Relaxed surfaces of TlRbGa2Te3 (C2/m)

Miller indices refer to the conventional cell with roughly a = 7.6 Å, b = 13.1 Å, c = 9.9 Å, beta = 104.4°. A slab's termination, or an adsorbate's site, needn't be the most stable one. Unless it was free, the lattice is the bulk crystal's, which may come from another functional.

A (131) slab (16 Ga, 8 Rb, 24 Te and 8 Tl atoms), relaxed in r2SCAN+rVV10 with the first 28 atoms held:
56
Lattice="11.6221 0 0 -5.0321 12.2166 0 0 0 27.1691" pbc="T T F"
Ga 7.751 4.308 11.304
Ga 9.371 0.267 11.382
Te -3.121 11.946 11.74
Rb 2.15 6.726 11.793
Te -1.3 7.668 11.836
Te 7.186 1.761 11.873
Tl 3.743 2.699 11.908
Te 0.299 3.638 11.942
Tl 7.038 8.808 11.908
Te 3.753 9.947 11.98
Rb 0.304 10.889 12.023
Te 5.574 5.67 12.076
Ga -1.886 5.132 12.433
Ga -0.266 1.091 12.512
Ga 5.234 5.666 14.736
Ga 3.615 9.707 14.657
Te 9.397 5.128 15.093
Rb -1.987 12.125 15.146
Te 11.217 0.85 15.189
Te 3.05 7.16 15.227
Tl 7.933 1.99 15.261
Te 4.648 3.13 15.334
Tl -0.394 8.098 15.261
Te 7.784 9.037 15.296
Rb 1.199 4.072 15.376
Te 1.437 11.069 15.429
Ga 5.599 10.531 15.787
Ga 7.219 6.49 15.865
Rb 6.597 1.377 8.171
Te 1.289 6.758 8.306
Rb 4.622 5.597 8.38
Te 6.446 8.679 8.411
Te -0.372 10.551 8.542
Te 3.207 2.412 8.63
Tl 0.025 3.603 8.619
Ga 8.624 7.236 8.636
Ga -4.522 11.201 8.645
Te 8.091 4.676 8.672
Tl 2.927 9.575 8.711
Te 9.978 0.43 8.786
Ga -2.375 12.186 9.13
Ga -0.772 8.003 9.176
Ga 4.121 2.795 17.994
Ga 0.691 10.828 18.039
Te 4.992 10.368 18.383
Tl 0.422 1.223 18.458
Ga 6.347 3.562 18.533
Te 6.879 6.122 18.497
Te 0.142 8.386 18.539
Ga 2.838 11.813 18.524
Te 3.72 0.247 18.627
Tl 3.323 7.195 18.55
Te 8.524 2.119 18.758
Rb -1.274 5.201 18.789
Te 2.059 4.04 18.863
Rb -3.249 9.42 18.998

A (001) slab (16 Ga, 8 Rb, 24 Te and 8 Tl atoms), relaxed in r2SCAN+rVV10:
56
Lattice="7.5835 0 0 -0.1345 13.2117 0 0 0 34.9102" pbc="T T F"
Rb -0.013 3.261 8.186
Rb 4.145 9.851 8.179
Tl 0.582 11.86 8.657
Te 2.925 3.37 10.234
Te 3.24 12.468 10.274
Te 6.892 5.683 10.447
Te 7.076 0.812 10.549
Te 3.074 7.551 10.461
Te 6.702 9.844 10.586
Ga 1.767 5.449 11.438
Ga 2.004 1.231 11.476
Ga 5.475 7.601 11.548
Ga 5.526 11.982 11.608
Tl 5.571 3.334 12.605
Tl 1.911 9.969 12.628
Ga 1.93 1.142 13.905
Ga 1.822 5.47 13.861
Ga 5.629 7.704 13.959
Ga 5.473 12.077 14.024
Te 0.66 3.265 14.906
Te 4.297 5.569 14.916
Te 0.576 7.633 14.858
Te 0.43 12.25 14.862
Te 4.383 0.997 15.021
Te 4.413 9.831 15.057
Tl 6.971 1.113 17.414
Rb 6.874 5.432 17.415
Rb 7.056 9.933 17.425
Rb 3.19 3.302 17.496
Tl 3.094 7.621 17.496
Rb 2.874 12.013 17.485
Te 5.682 7.737 19.889
Te 5.517 12.115 19.853
Te 5.768 3.165 19.995
Te 1.821 5.469 20.004
Te 1.916 9.696 20.048
Te 1.905 1.101 20.052
Ga 4.457 9.869 20.886
Ga 4.436 1.03 20.951
Ga 0.659 3.265 21.049
Ga 0.551 7.593 21.006
Tl 4.493 5.4 22.306
Tl 0.435 11.977 22.282
Ga 4.404 9.964 23.302
Ga 4.59 1.133 23.362
Ga 0.477 7.503 23.434
Ga 0.714 3.285 23.473
Te 3.227 12.102 24.324
Te 6.991 1.184 24.449
Te 2.989 7.922 24.361
Te 3.172 3.051 24.464
Te 6.69 9.478 24.636
Te 7.14 5.364 24.676
Tl 1.764 10.086 26.253
Rb 2.494 5.473 26.724
Rb 5.785 12.095 26.731

A (110) slab (16 Ga, 8 Rb, 24 Te and 8 Tl atoms), relaxed in r2SCAN+rVV10 with the first 18 atoms held:
56
Lattice="9.8196 0 0 1.9206 15.0449 0 0 0 28.7924" pbc="T T F"
Ga 1.176 1.796 12.535
Ga 2.136 9.318 12.535
Te 2.784 6.717 12.598
Te 3.744 14.239 12.598
Rb 4.91 3.93 13.395
Rb 5.87 11.453 13.395
Te 7.007 1.07 13.856
Te 7.967 8.593 13.856
Tl 9.82 5.7 14.396
Tl 10.78 13.222 14.396
Te 1.852 2.807 14.936
Te 2.813 10.329 14.936
Rb 4.91 7.47 15.397
Rb 5.87 14.992 15.397
Te 7.036 4.683 16.195
Te 7.996 12.205 16.195
Ga 7.684 2.081 16.257
Ga 8.644 9.604 16.257
Tl 2.151 9.12 8.144
Te 3.803 6.38 8.43
Te 5.078 13.854 8.439
Rb 5.665 3.269 8.531
Rb 6.842 10.833 8.686
Te 8.011 0.792 9.724
Te 9.158 8.284 9.737
Ga 3.431 13.037 10.176
Ga 2.366 5.323 10.293
Ga 10.86 13.484 10.31
Ga 9.824 5.836 10.393
Te 2.836 2.774 10.678
Te 3.767 10.386 10.697
Tl 5.646 7.44 10.909
Tl 6.74 14.959 10.953
Te 7.822 4.608 11.455
Te 8.942 12.164 11.531
Ga 8.641 2.061 11.987
Ga 9.62 9.621 12.039
Ga 10.038 1.816 16.806
Ga 10.979 9.301 16.753
Te 1.838 6.758 17.261
Te 2.958 14.314 17.337
Tl 4.039 3.963 17.84
Tl 5.134 11.482 17.883
Te 6.024 1.103 18.115
Te 7.012 8.536 18.095
Ga 10.776 13.086 18.399
Ga 9.74 5.438 18.482
Ga 8.414 13.599 18.499
Ga 7.349 5.886 18.617
Te 0.848 3.086 19.069
Te 1.622 10.638 19.055
Rb 3.938 8.089 20.106
Rb 3.194 0.609 20.262
Te 5.702 5.069 20.354
Te 6.977 12.543 20.363
Tl 8.629 9.802 20.648

A (11-1) slab (8 Ga, 4 Rb, 12 Te and 4 Tl atoms), relaxed in r2SCAN+rVV10 with the first 10 atoms held:
28
Lattice="7.5835 0 0 2.6155 10.5068 0 0 0 27.8521" pbc="T T F"
Rb 3.411 8.505 11.866
Ga 1.932 2.198 12.477
Te 7.043 1.183 12.796
Te 8.423 6.294 13
Tl 5.789 4.222 13.926
Tl 7.096 9.476 13.926
Te 3.154 2.151 14.852
Te 4.534 7.262 15.056
Ga 2.062 6.247 15.375
Rb 3.198 10.446 15.986
Tl 2.718 6.691 8.14
Te 9.507 9.665 8.801
Te 8.228 4.387 9.112
Rb 6.599 7.734 9.408
Ga 5.99 3.271 9.928
Ga 5.817 0.867 10.42
Te 4.395 5.199 10.756
Te 3.281 0.377 11.003
Ga 1.912 4.392 11.464
Ga 2.002 4.043 16.366
Te 8.318 8.056 16.91
Te 7.116 3.17 16.988
Ga 5.78 7.429 17.461
Ga 5.576 5.064 17.823
Rb 4.609 0.828 18.358
Te 3.288 4.169 18.707
Te 4.631 9.023 19.076
Tl 2.15 7.143 19.752

A (111) slab (12 Ga, 6 Rb, 18 Te and 6 Tl atoms), relaxed in r2SCAN+rVV10 with the first 18 atoms held:
42
Lattice="7.5835 0 0 2.481 12.9088 0 0 0 30.4922" pbc="T T F"
Te 0.568 0.944 12.571
Tl 6.962 4.22 12.814
Tl 4.41 10.674 12.814
Te 5.772 7.495 13.058
Ga 8.27 8.306 13.597
Te 1.941 6.102 14.437
Te 7.045 12.314 14.382
Rb 3.063 2.679 14.491
Ga 8.267 10.097 15.236
Ga 4.413 6.781 15.257
Rb 7.136 1.291 16.001
Te 5.635 4.565 16.11
Te 3.156 10.776 16.055
Ga 4.41 8.572 16.895
Te 6.908 9.383 17.435
Tl 8.27 6.204 17.678
Tl 5.718 12.659 17.678
Te 2.047 3.026 17.922
Tl 5.773 2.267 8.202
Te 9.423 12.114 8.246
Ga 4.128 12.68 9.31
Rb 6.897 7.317 9.389
Te 5.648 10.618 9.467
Te 8.216 3.981 9.552
Ga 1.895 1.896 10.423
Ga 8.052 11.319 10.396
Rb 3.242 5.855 11.097
Te 4.412 2.405 11.199
Te 9.305 9.104 11.255
Ga 5.645 0.138 12.071
Ga 4.595 3.676 18.419
Te 3.409 7.736 19.241
Te 5.806 1.506 19.358
Rb 9.384 11.009 19.386
Ga 0.779 1.876 20.019
Ga 4.544 5.445 20.061
Te 4.519 12.692 20.756
Te 6.984 6.059 21.036
Rb 5.903 9.508 21.067
Ga 0.998 3.996 21.185
Tl 1.894 7.758 22.129
Te 3.178 4.947 22.312
